Relaxed structures from a DFT study of the gas-phase silylation ZrF4 + SiH4 → Zr(SiH3)F3 + HF

They can include metastable forms and fragments. Learned potentials proposed many of the starting structures.

The products' complex (4 F, 4 H, 1 Si and 1 Zr atoms, singlet), relaxed in ωB97X-D3(BJ):
10
pbc="F F F"
Zr 1.402 -0.207 0.073
F 2.119 1.081 1.272
F 0.308 1.749 -0.809
F 1.873 -1.875 0.838
F 2.061 -0.298 -1.707
Si -1.332 -0.533 0.267
H -1.93 0.753 -0.309
H -1.924 -0.601 1.631
H -0.62 1.53 -0.691
H -1.956 -1.599 -0.566
